Relaxed structures from a DFT study of the reaction Br* + H* → HBr (ligand's removal by adsorbed hydrogen; following HBr → Br* + H*) on bare Ru(0001)

They can include metastable forms and reference structures, such as a clean host or a free molecule. Learned potentials proposed many of the starting structures, and made any amorphous part.

A slab (BrHRu64), relaxed in r2SCAN+rVV10 with the first 32 atoms held:
66
Lattice="10.788 0 0 -5.394 9.3427 0 0 0 20" pbc="T T F"
Ru 0 1.557 6
Ru 2.697 1.557 6
Ru 5.394 1.557 6
Ru 8.091 1.557 6
Ru -1.348 3.893 6
Ru 1.349 3.893 6
Ru 4.046 3.893 6
Ru 6.743 3.893 6
Ru -2.697 6.229 6
Ru 0 6.229 6
Ru 2.697 6.229 6
Ru 5.394 6.229 6
Ru -4.045 8.564 6
Ru -1.348 8.564 6
Ru 1.349 8.564 6
Ru 4.046 8.564 6
Ru 1.349 0.779 8.126
Ru 4.045 0.779 8.126
Ru 6.743 0.779 8.126
Ru 9.44 0.779 8.126
Ru 0 3.114 8.126
Ru 2.697 3.114 8.126
Ru 5.394 3.114 8.126
Ru 8.091 3.114 8.126
Ru -1.348 5.45 8.126
Ru 1.349 5.45 8.126
Ru 4.046 5.45 8.126
Ru 6.743 5.45 8.126
Ru -2.697 7.786 8.126
Ru 0 7.786 8.126
Ru 2.697 7.786 8.126
Ru 5.394 7.786 8.126
Ru 1.347 3.889 10.246
Ru 4.042 3.895 10.247
Ru 5.389 6.23 10.247
Ru -1.353 8.567 10.229
Ru 4.047 8.567 10.246
Ru -0.005 1.56 10.259
Ru 2.697 1.564 10.258
Ru 5.39 1.563 10.254
Ru 8.09 1.558 10.254
Ru -1.35 3.893 10.254
Ru 6.739 3.895 10.255
Ru -2.704 6.229 10.254
Ru 0.003 6.23 10.264
Ru 2.695 6.229 10.255
Ru -4.052 8.56 10.258
Ru 1.348 8.56 10.264
Ru 1.312 0.802 12.292
Ru 4.045 0.797 12.32
Ru 6.771 0.811 12.294
Ru 9.432 0.778 12.301
Ru -0.001 3.121 12.301
Ru 2.689 3.131 12.297
Ru 5.395 3.127 12.296
Ru 8.082 3.118 12.3
Ru -1.362 5.41 12.294
Ru 1.357 5.427 12.319
Ru 4.054 5.446 12.305
Ru 6.73 5.444 12.296
Ru -2.713 7.776 12.32
Ru 2.722 7.789 12.319
Ru 5.375 7.78 12.297
Ru -0.012 7.792 12.355
H 1.363 6.997 13.374
Br -1.449 8.622 14.394

A slab (BrHRu64), relaxed in r2SCAN+rVV10 with the first 32 atoms held:
66
Lattice="10.788 0 0 -5.394 9.3427 0 0 0 20" pbc="T T F"
Ru 0 1.557 6
Ru 2.697 1.557 6
Ru 5.394 1.557 6
Ru 8.091 1.557 6
Ru -1.348 3.893 6
Ru 1.349 3.893 6
Ru 4.046 3.893 6
Ru 6.743 3.893 6
Ru -2.697 6.229 6
Ru 0 6.229 6
Ru 2.697 6.229 6
Ru 5.394 6.229 6
Ru -4.045 8.564 6
Ru -1.348 8.564 6
Ru 1.349 8.564 6
Ru 4.046 8.564 6
Ru 1.349 0.779 8.126
Ru 4.045 0.779 8.126
Ru 6.743 0.779 8.126
Ru 9.44 0.779 8.126
Ru 0 3.114 8.126
Ru 2.697 3.114 8.126
Ru 5.394 3.114 8.126
Ru 8.091 3.114 8.126
Ru -1.348 5.45 8.126
Ru 1.349 5.45 8.126
Ru 4.046 5.45 8.126
Ru 6.743 5.45 8.126
Ru -2.697 7.786 8.126
Ru 0 7.786 8.126
Ru 2.697 7.786 8.126
Ru 5.394 7.786 8.126
Ru 1.345 3.892 10.243
Ru 4.042 3.893 10.249
Ru -2.703 6.227 10.25
Ru 5.393 6.231 10.25
Ru -1.352 8.57 10.249
Ru 4.05 8.565 10.241
Ru 0.001 1.562 10.259
Ru 2.696 1.555 10.255
Ru 5.39 1.554 10.252
Ru 8.084 1.56 10.257
Ru -1.35 3.886 10.254
Ru 6.743 3.896 10.251
Ru 0.003 6.224 10.261
Ru 2.689 6.23 10.259
Ru -4.057 8.572 10.251
Ru 1.35 8.566 10.266
Ru 1.338 0.796 12.3
Ru 4.05 0.818 12.302
Ru 6.744 0.803 12.304
Ru 9.435 0.782 12.298
Ru 0.006 3.106 12.298
Ru 2.695 3.117 12.301
Ru 5.392 3.117 12.298
Ru 8.08 3.102 12.298
Ru -1.369 5.439 12.32
Ru 1.388 5.418 12.323
Ru 4.052 5.445 12.302
Ru 6.707 5.433 12.295
Ru -2.711 7.791 12.307
Ru -0.014 7.804 12.349
Ru 2.726 7.794 12.32
Ru 5.373 7.784 12.294
H 1.429 7.007 13.355
Br -1.479 6.995 14.394

A slab (BrHRu64), relaxed in r2SCAN+rVV10 with the first 32 atoms held:
66
Lattice="10.788 0 0 -5.394 9.3427 0 0 0 20" pbc="T T F"
Ru 0 1.557 6
Ru 2.697 1.557 6
Ru 5.394 1.557 6
Ru 8.091 1.557 6
Ru -1.348 3.893 6
Ru 1.349 3.893 6
Ru 4.046 3.893 6
Ru 6.743 3.893 6
Ru -2.697 6.229 6
Ru 0 6.229 6
Ru 2.697 6.229 6
Ru 5.394 6.229 6
Ru -4.045 8.564 6
Ru -1.348 8.564 6
Ru 1.349 8.564 6
Ru 4.046 8.564 6
Ru 1.349 0.779 8.126
Ru 4.045 0.779 8.126
Ru 6.743 0.779 8.126
Ru 9.44 0.779 8.126
Ru 0 3.114 8.126
Ru 2.697 3.114 8.126
Ru 5.394 3.114 8.126
Ru 8.091 3.114 8.126
Ru -1.348 5.45 8.126
Ru 1.349 5.45 8.126
Ru 4.046 5.45 8.126
Ru 6.743 5.45 8.126
Ru -2.697 7.786 8.126
Ru 0 7.786 8.126
Ru 2.697 7.786 8.126
Ru 5.394 7.786 8.126
Ru 4.044 3.896 10.245
Ru 2.699 6.231 10.245
Ru 5.391 6.23 10.248
Ru -1.35 8.565 10.235
Ru -0.003 1.557 10.257
Ru 2.696 1.563 10.252
Ru 5.393 1.565 10.251
Ru 8.089 1.557 10.253
Ru -1.35 3.893 10.251
Ru 1.347 3.893 10.25
Ru 6.738 3.895 10.254
Ru -2.704 6.228 10.254
Ru 0.004 6.232 10.262
Ru -4.053 8.561 10.257
Ru 1.346 8.559 10.258
Ru 4.044 8.565 10.258
Ru 1.314 0.802 12.29
Ru 4.046 0.797 12.309
Ru 6.77 0.795 12.29
Ru 9.432 0.779 12.302
Ru -0.002 3.103 12.301
Ru 2.683 3.136 12.293
Ru 5.394 3.13 12.294
Ru 8.084 3.119 12.298
Ru -1.378 5.405 12.316
Ru 1.389 5.422 12.323
Ru 6.739 5.446 12.297
Ru 4.038 5.452 12.303
Ru -2.717 7.782 12.325
Ru 2.713 7.792 12.3
Ru 5.374 7.778 12.3
Ru -0.008 7.806 12.368
H 0.053 6.163 13.328
Br -1.443 8.686 14.398

A slab (BrHRu64), relaxed in r2SCAN+rVV10 with the first 32 atoms held:
66
Lattice="10.788 0 0 -5.394 9.3427 0 0 0 20" pbc="T T F"
Ru 0 1.557 6
Ru 2.697 1.557 6
Ru 5.394 1.557 6
Ru 8.091 1.557 6
Ru -1.348 3.893 6
Ru 1.348 3.893 6
Ru 4.045 3.893 6
Ru 6.743 3.893 6
Ru -2.697 6.228 6
Ru 0 6.228 6
Ru 2.697 6.228 6
Ru 5.394 6.228 6
Ru -4.045 8.564 6
Ru -1.348 8.564 6
Ru 1.348 8.564 6
Ru 4.045 8.564 6
Ru 1.348 0.779 8.126
Ru 4.045 0.779 8.126
Ru 6.743 0.779 8.126
Ru 9.44 0.779 8.126
Ru 0 3.114 8.126
Ru 2.697 3.114 8.126
Ru 5.394 3.114 8.126
Ru 8.091 3.114 8.126
Ru -1.348 5.45 8.126
Ru 1.348 5.45 8.126
Ru 4.045 5.45 8.126
Ru 6.743 5.45 8.126
Ru -2.697 7.786 8.126
Ru 0 7.786 8.126
Ru 2.697 7.786 8.126
Ru 5.394 7.786 8.126
Ru 8.088 1.552 10.246
Ru -0.002 6.23 10.245
Ru 5.385 6.232 10.246
Ru -0.008 1.562 10.256
Ru 2.699 1.561 10.257
Ru 5.393 1.556 10.252
Ru -1.349 3.898 10.257
Ru 1.346 3.885 10.252
Ru 4.041 3.897 10.252
Ru 6.74 3.895 10.255
Ru -2.695 6.23 10.258
Ru 2.701 6.226 10.255
Ru -4.048 8.56 10.255
Ru -1.36 8.571 10.252
Ru 1.346 8.573 10.255
Ru 4.052 8.571 10.257
Ru 1.346 0.783 12.299
Ru 4.034 0.793 12.298
Ru 6.737 0.818 12.299
Ru 9.445 0.796 12.298
Ru 0 3.096 12.299
Ru 2.699 3.102 12.298
Ru 5.382 3.111 12.301
Ru 8.087 3.098 12.321
Ru -1.368 5.443 12.317
Ru 1.346 5.442 12.313
Ru 4.074 5.431 12.3
Ru 6.722 5.462 12.322
Ru -2.716 7.8 12.3
Ru -0.011 7.794 12.31
Ru 2.7 7.792 12.315
Ru 5.409 7.788 12.298
H 8.087 4.669 13.394
Br 1.343 7.007 14.377

A slab (BrHRu64), relaxed in r2SCAN+rVV10 with the first 32 atoms held:
66
Lattice="10.788 0 0 -5.394 9.3427 0 0 0 22.5" pbc="T T F"
Ru 0 1.557 6
Ru 2.697 1.557 6
Ru 5.394 1.557 6
Ru 8.091 1.557 6
Ru -1.348 3.893 6
Ru 1.348 3.893 6
Ru 4.045 3.893 6
Ru 6.743 3.893 6
Ru -2.697 6.228 6
Ru 0 6.228 6
Ru 2.697 6.228 6
Ru 5.394 6.228 6
Ru -4.045 8.564 6
Ru -1.348 8.564 6
Ru 1.348 8.564 6
Ru 4.045 8.564 6
Ru 1.348 0.779 8.126
Ru 4.045 0.779 8.126
Ru 6.743 0.779 8.126
Ru 9.44 0.779 8.126
Ru 0 3.114 8.126
Ru 2.697 3.114 8.126
Ru 5.394 3.114 8.126
Ru 8.091 3.114 8.126
Ru -1.348 5.45 8.126
Ru 1.348 5.45 8.126
Ru 4.045 5.45 8.126
Ru 6.743 5.45 8.126
Ru -2.697 7.786 8.126
Ru 0 7.786 8.126
Ru 2.697 7.786 8.126
Ru 5.394 7.786 8.126
Ru 8.088 1.552 10.246
Ru -0.002 6.23 10.244
Ru 5.385 6.232 10.246
Ru -0.008 1.562 10.256
Ru 2.699 1.561 10.257
Ru 5.392 1.556 10.252
Ru -1.349 3.898 10.257
Ru 1.346 3.885 10.252
Ru 4.041 3.897 10.251
Ru 6.74 3.895 10.255
Ru -2.696 6.23 10.258
Ru 2.7 6.226 10.255
Ru -4.048 8.56 10.255
Ru -1.36 8.571 10.251
Ru 1.345 8.573 10.254
Ru 4.052 8.571 10.257
Ru 1.346 0.783 12.299
Ru 4.034 0.793 12.298
Ru 6.737 0.818 12.299
Ru 9.445 0.797 12.298
Ru 0 3.096 12.299
Ru 2.7 3.102 12.298
Ru 5.381 3.111 12.301
Ru 8.087 3.098 12.321
Ru -1.368 5.443 12.317
Ru 1.346 5.443 12.313
Ru 4.074 5.431 12.3
Ru 6.722 5.463 12.322
Ru -2.717 7.8 12.3
Ru -0.011 7.795 12.31
Ru 2.699 7.792 12.315
Ru 5.409 7.788 12.298
H 8.088 4.67 13.393
Br 1.341 7.008 14.375
